Relaxed surfaces of TaV2 (P63/mmc)

Miller indices refer to the conventional cell with roughly a = 5.1 Å, c = 8.1 Å. A slab's termination, or an adsorbate's site, needn't be the most stable one. Unless it was free, the lattice is the bulk crystal's, which may come from another functional.

A (10-10) slab (8 Ta and 16 V atoms), relaxed in RPBE:
24
Lattice="5.118 0 0 0 8.1573 0 0 0 22.3423" pbc="T T F"
V 2.559 6.118 7.442
Ta 0 4.692 7.699
Ta 0 7.544 7.699
V 1.152 2.039 8.159
V 3.966 2.039 8.159
V 2.559 4.087 8.923
V 2.559 8.149 8.923
V 1.277 6.118 9.775
V 3.841 6.118 9.775
Ta 0 0.488 10.432
V 2.559 2.039 10.386
Ta 0 3.591 10.432
Ta 2.559 4.566 11.91
Ta 2.559 7.67 11.91
V 0 6.118 11.956
V 1.282 2.039 12.568
V 3.836 2.039 12.568
V 0 0.008 13.419
V 0 4.071 13.419
V 1.407 6.118 14.183
V 3.711 6.118 14.183
Ta 2.559 0.613 14.644
Ta 2.559 3.465 14.644
V 0 2.039 14.9

A (10-10) slab with CO added as an adsorbate (1 C, 1 O, 16 Ta and 32 V atoms), relaxed in RPBE with the first 24 atoms held:
50
Lattice="5.118 8.1573 0 -5.118 8.1573 0 0 0 22.3423" pbc="T T F"
V -2.559 6.118 6.192
V 2.559 6.118 6.192
Ta 0 4.692 6.449
Ta 0 7.544 6.449
Ta 0 12.849 6.449
Ta 0 15.701 6.449
V -1.152 2.039 6.909
V 1.152 2.039 6.909
V -1.152 10.197 6.909
V 1.152 10.197 6.909
V -2.559 4.087 7.673
V 2.559 4.087 7.673
V -2.559 8.149 7.673
V 2.559 8.149 7.673
V -1.277 6.118 8.525
V 1.277 6.118 8.525
V -1.277 14.275 8.525
V 1.277 14.275 8.525
V -2.559 10.197 9.136
V 2.559 10.197 9.136
Ta 0 0.488 9.182
Ta 0 3.591 9.182
Ta 0 8.645 9.182
Ta 0 11.748 9.182
Ta 2.561 4.593 10.65
Ta -2.557 7.643 10.65
Ta -2.556 4.551 10.655
V -0.001 6.122 10.693
Ta 2.562 7.685 10.655
V -0.001 14.272 10.693
V -1.279 2.039 11.341
V -3.826 10.197 11.341
V 1.273 10.197 11.328
V -1.302 10.197 11.362
V 0.002 4.078 12.168
V -5.116 8.158 12.168
V 0.017 8.161 12.171
V 0.017 12.232 12.171
V -1.392 6.048 12.933
V -3.722 6.055 12.927
V 1.396 6.181 12.927
V 3.726 6.188 12.933
Ta -2.577 8.636 13.404
Ta 2.556 8.801 13.417
Ta 2.556 11.592 13.417
Ta -2.577 11.758 13.404
V -0.113 10.197 13.691
V 0.125 2.039 13.771
C -3.327 10.197 14.767
O -1.933 10.197 14.918

A (10-10) slab with CO added as an adsorbate (1 C, 1 O, 16 Ta and 32 V atoms), relaxed in RPBE with the first 24 atoms held:
50
Lattice="5.118 8.1573 0 -5.118 8.1573 0 0 0 22.3423" pbc="T T F"
V -2.559 6.118 6.192
V 2.559 6.118 6.192
Ta 0 4.692 6.449
Ta 0 7.544 6.449
Ta 0 12.849 6.449
Ta 0 15.701 6.449
V -1.152 2.039 6.909
V 1.152 2.039 6.909
V -1.152 10.197 6.909
V 1.152 10.197 6.909
V -2.559 4.087 7.673
V 2.559 4.087 7.673
V -2.559 8.149 7.673
V 2.559 8.149 7.673
V -1.277 6.118 8.525
V 1.277 6.118 8.525
V -1.277 14.275 8.525
V 1.277 14.275 8.525
V -2.559 10.197 9.136
V 2.559 10.197 9.136
Ta 0 0.488 9.182
Ta 0 3.591 9.182
Ta 0 8.645 9.182
Ta 0 11.748 9.182
Ta -2.578 4.568 10.657
Ta 2.564 4.572 10.652
V -0.005 6.141 10.706
Ta -2.555 7.669 10.666
Ta 2.553 7.672 10.665
V 0.004 14.292 10.695
V -3.822 10.189 11.336
V -1.277 10.196 11.343
V 1.273 10.19 11.321
V 3.823 10.175 11.344
V -0.006 4.096 12.062
V 0.007 0.037 12.203
V -0.01 8.144 12.206
V 0.007 12.232 12.17
V -3.73 6.137 12.913
V 3.744 6.158 12.921
V -1.422 6.138 12.967
V 1.453 6.102 12.972
Ta -2.56 8.756 13.412
Ta 2.516 8.769 13.404
Ta 2.507 11.611 13.378
Ta -2.562 11.664 13.421
V 0.068 2.247 13.705
V 0.018 10.197 13.68
C 0.71 4.288 14.072
O -0.7 4.256 14.204

A (10-10) slab with CO added as an adsorbate (1 C, 1 O, 16 Ta and 32 V atoms), relaxed in RPBE with the first 24 atoms held:
50
Lattice="5.118 8.1573 0 -5.118 8.1573 0 0 0 22.3423" pbc="T T F"
V -2.559 6.118 6.192
V 2.559 6.118 6.192
Ta 0 4.692 6.449
Ta 0 7.544 6.449
Ta 0 12.849 6.449
Ta 0 15.701 6.449
V -1.152 2.039 6.909
V 1.152 2.039 6.909
V -1.152 10.197 6.909
V 1.152 10.197 6.909
V -2.559 4.087 7.673
V 2.559 4.087 7.673
V -2.559 8.149 7.673
V 2.559 8.149 7.673
V -1.277 6.118 8.525
V 1.277 6.118 8.525
V -1.277 14.275 8.525
V 1.277 14.275 8.525
V -2.559 10.197 9.136
V 2.559 10.197 9.136
Ta 0 0.488 9.182
Ta 0 3.591 9.182
Ta 0 8.645 9.182
Ta 0 11.748 9.182
Ta -2.563 4.565 10.675
Ta 2.565 4.563 10.68
V -0.002 6.11 10.704
Ta -2.558 7.662 10.665
Ta 2.556 7.654 10.652
V 0.009 14.209 10.686
V -1.301 2.074 11.332
V 1.295 2.065 11.355
V -1.281 10.18 11.353
V 1.277 10.181 11.353
V -0.002 0.004 11.906
V -0.006 4.078 12.209
V -0.005 8.138 12.204
V 0.002 12.215 12.207
V -3.778 6.119 12.938
V -1.442 6.139 12.933
V 1.383 6.076 12.935
V 3.797 6.207 12.994
Ta 2.699 8.714 13.397
Ta -2.531 11.641 13.407
Ta 2.544 11.624 13.418
Ta -2.669 8.747 13.473
V -0.046 1.871 13.735
V -0.041 10.12 13.667
C 4.779 7.927 13.969
O -4.38 8.438 14.776

A (10-10) slab (16 Ta and 32 V atoms), relaxed in RPBE with the first 24 atoms held:
48
Lattice="5.118 8.1573 0 -5.118 8.1573 0 0 0 22.3423" pbc="T T F"
V -2.559 6.118 6.192
V 2.559 6.118 6.192
Ta 0 4.692 6.449
Ta 0 7.544 6.449
Ta 0 12.849 6.449
Ta 0 15.701 6.449
V -1.152 2.039 6.909
V 1.152 2.039 6.909
V -1.152 10.197 6.909
V 1.152 10.197 6.909
V -2.559 4.087 7.673
V 2.559 4.087 7.673
V -2.559 8.149 7.673
V 2.559 8.149 7.673
V -1.277 6.118 8.525
V 1.277 6.118 8.525
V -1.277 14.275 8.525
V 1.277 14.275 8.525
V -2.559 10.197 9.136
V 2.559 10.197 9.136
Ta 0 0.488 9.182
Ta 0 3.591 9.182
Ta 0 8.645 9.182
Ta 0 11.748 9.182
Ta -2.56 4.565 10.659
Ta 2.558 4.566 10.659
V 0 6.118 10.706
Ta -2.56 7.67 10.659
Ta 2.558 7.671 10.659
V 0 14.276 10.706
V 1.28 2.039 11.315
V -1.282 10.197 11.317
V 1.28 10.197 11.316
V 3.836 10.197 11.317
V -0.002 0.009 12.168
V -0.002 4.07 12.168
V -0.001 8.166 12.168
V -0.001 12.227 12.168
V -3.71 6.116 12.93
V -1.412 6.117 12.929
V 1.408 6.12 12.93
V 3.706 6.119 12.929
Ta -2.562 8.774 13.392
Ta 2.556 8.772 13.391
Ta -2.562 11.62 13.392
Ta 2.556 11.621 13.391
V 0 2.039 13.649
V -0.002 10.197 13.65
